Relaxed crystal structures

PbCu2SiS4 (Ama2), relaxed in r2SCAN+rVV10:
{"group": "Ama2", "cell": {"a": 10.091, "b": 10.237, "c": 6.131}, "sites": [["Pb", "4a", 0, 0, 0], ["Si", "4b", 0.25, 0.8563, 0.5855], ["Cu", "8c", 0.1236, 0.711, 0.0781], ["S", "8c", 0.0841, 0.7536, 0.7186], ["S", "4b", 0.25, 0.0456, 0.7333], ["S", "4b", 0.25, 0.8844, 0.2437]]}

PbCuBS3 (P213), relaxed in r2SCAN+rVV10:
{"group": "P2_13", "cell": {"a": 8.066}, "sites": [["Pb", "4a", 0.7819, 0.7819, 0.7819], ["Cu", "4a", 0.4971, 0.4971, 0.4971], ["B", "4a", 0.2215, 0.2215, 0.2215], ["S", "12b", 0.0605, 0.2464, 0.3768]]}

Pb3Cu2Si2S8 (C2), relaxed in r2SCAN+rVV10:
{"group": "C2", "cell": {"a": 10.257, "b": 6.082, "c": 11.323, "beta": 102.66}, "sites": [["Pb", "2a", 0, 0, 0], ["Pb", "4c", 0.8167, 0.12, 0.4043], ["Cu", "4c", 0.7371, 0.0873, 0.1174], ["Si", "4c", 0.9083, 0.5878, 0.2296], ["S", "4c", 0.7717, 0.7264, 0.0779], ["S", "4c", 0.0968, 0.7387, 0.2272], ["S", "4c", 0.9418, 0.2438, 0.2212], ["S", "4c", 0.8412, 0.6652, 0.3874]]}

Pb3Cu2Si2S8 (C2), relaxed in r2SCAN+rVV10:
{"group": "C2", "cell": {"a": 10.576, "b": 6.086, "c": 10.847, "beta": 103.34}, "sites": [["Pb", "2a", 0, 0, 0], ["Pb", "4c", 0.8419, 0.3422, 0.4289], ["Cu", "4c", 0.8177, 0.392, 0.1233], ["Si", "4c", 0.6911, 0.8899, 0.2337], ["S", "4c", 0.7658, 0.7548, 0.0843], ["S", "4c", 0.1596, 0.7363, 0.2205], ["S", "4c", 0.0097, 0.2424, 0.2354], ["S", "4c", 0.8325, 0.8323, 0.4074]]}

PbCu2SiS4 (Pmn21), no spin, relaxed in r2SCAN+rVV10:
{"group": "Pmn2_1", "cell": {"a": 8.314, "b": 6.217, "c": 6.257}, "sites": [["Pb", "2a", 0, 0.1711, 0], ["Cu", "4b", 0.2497, 0.3113, 0.4993], ["Si", "2a", 0, 0.8, 0.504], ["S", "2a", 0, 0.1414, 0.4591], ["S", "2a", 0, 0.7433, 0.8423], ["S", "4b", 0.2013, 0.6516, 0.3592]]}

PbCu2SiS4 (Pc), no spin, relaxed in r2SCAN+rVV10:
{"group": "Pn", "cell": {"a": 7.364, "b": 6.866, "c": 6.397, "beta": 94.43}, "sites": [["Pb", "2a", 0.25, 0.3252, 0], ["Cu", "2a", -0.0451, 0.8456, -0.0364], ["Cu", "2a", 0.71, 0.3002, -0.0209], ["Si", "2a", -0.0353, 0.1786, 0.4783], ["S", "2a", 0.942, 0.15, 0.8103], ["S", "2a", 0.0025, 0.9116, 0.3194], ["S", "2a", 0.198, 0.3603, 0.4437], ["S", "2a", 0.7133, 0.2907, 0.3375]]}

PbCu2SiS4 (P3121), relaxed in r2SCAN:
{"group": "P3_121", "cell": {"a": 6.048, "c": 15.114}, "sites": [["Pb", "3b", 0.533, 0, "5/6"], ["Si", "3a", 0.7217, 0, "1/3"], ["Cu", "6c", 0.5692, 0.912, 0.0775], ["S", "6c", 0.4799, 0.5078, 0.1111], ["S", "6c", 0.9036, 0.2295, 0.9981]]}

PbCu2SiS4 (P31), relaxed in r2SCAN:
{"group": "P3_1", "cell": {"a": 6.126, "c": 14.77}, "sites": [["Pb", "3a", 0.5847, 0.0248, 0.8333], ["Cu", "3a", 0.2857, 0.2816, -0.0021], ["Si", "3a", 0.5453, 0.9352, 0.0804], ["Cu", "3a", 0.9466, 0.546, 0.9149], ["S", "3a", 0.5208, 0.5797, 0.106], ["S", "3a", 0.5548, 0.5022, 0.8789], ["S", "3a", 0.8798, 0.2113, 0.0132], ["S", "3a", 0.2334, 0.8866, -0.0007]]}

PbCu2SiS4 (Cc), relaxed in r2SCAN:
{"group": "Aa", "cell": {"a": 10.097, "b": 10.779, "c": 6.108, "beta": 89.7}, "sites": [["Pb", "4a", 0, 0.023, 0], ["Cu", "4a", 0.2334, 0.8636, 0.5567], ["Si", "4a", 0.105, 0.724, 0.0813], ["Cu", "4a", 0.3796, 0.7091, 0.0926], ["S", "4a", 0.0779, 0.7405, 0.7326], ["S", "4a", 0.4112, 0.7649, 0.7216], ["S", "4a", 0.2168, 0.0675, 0.6865], ["S", "4a", 0.2169, 0.8803, 0.1901]]}

PbCu2GeS4 (P3121), relaxed in r2SCAN+rVV10:
{"group": "P3_121", "cell": {"a": 6.09, "c": 15.196}, "sites": [["Pb", "3b", 0.5451, 0, "5/6"], ["Ge", "3a", 0.714, 0, "1/3"], ["Cu", "6c", 0.5698, 0.9173, 0.078], ["S", "6c", 0.4976, 0.5268, 0.1148], ["S", "6c", 0.8961, 0.2344, 1.0008]]}

PbCu2SiS4 (Pmn21), relaxed in r2SCAN+rVV10:
{"group": "Pmn2_1", "cell": {"a": 8.332, "b": 6.21, "c": 6.241}, "sites": [["Pb", "2a", 0, 0.1705, 0], ["Cu", "4b", 0.2496, 0.3117, 0.5001], ["Si", "2a", 0, 0.8001, 0.5057], ["S", "2a", 0, 0.1423, 0.4616], ["S", "2a", 0, 0.7416, 0.8445], ["S", "4b", 0.2012, 0.6525, 0.3609]]}
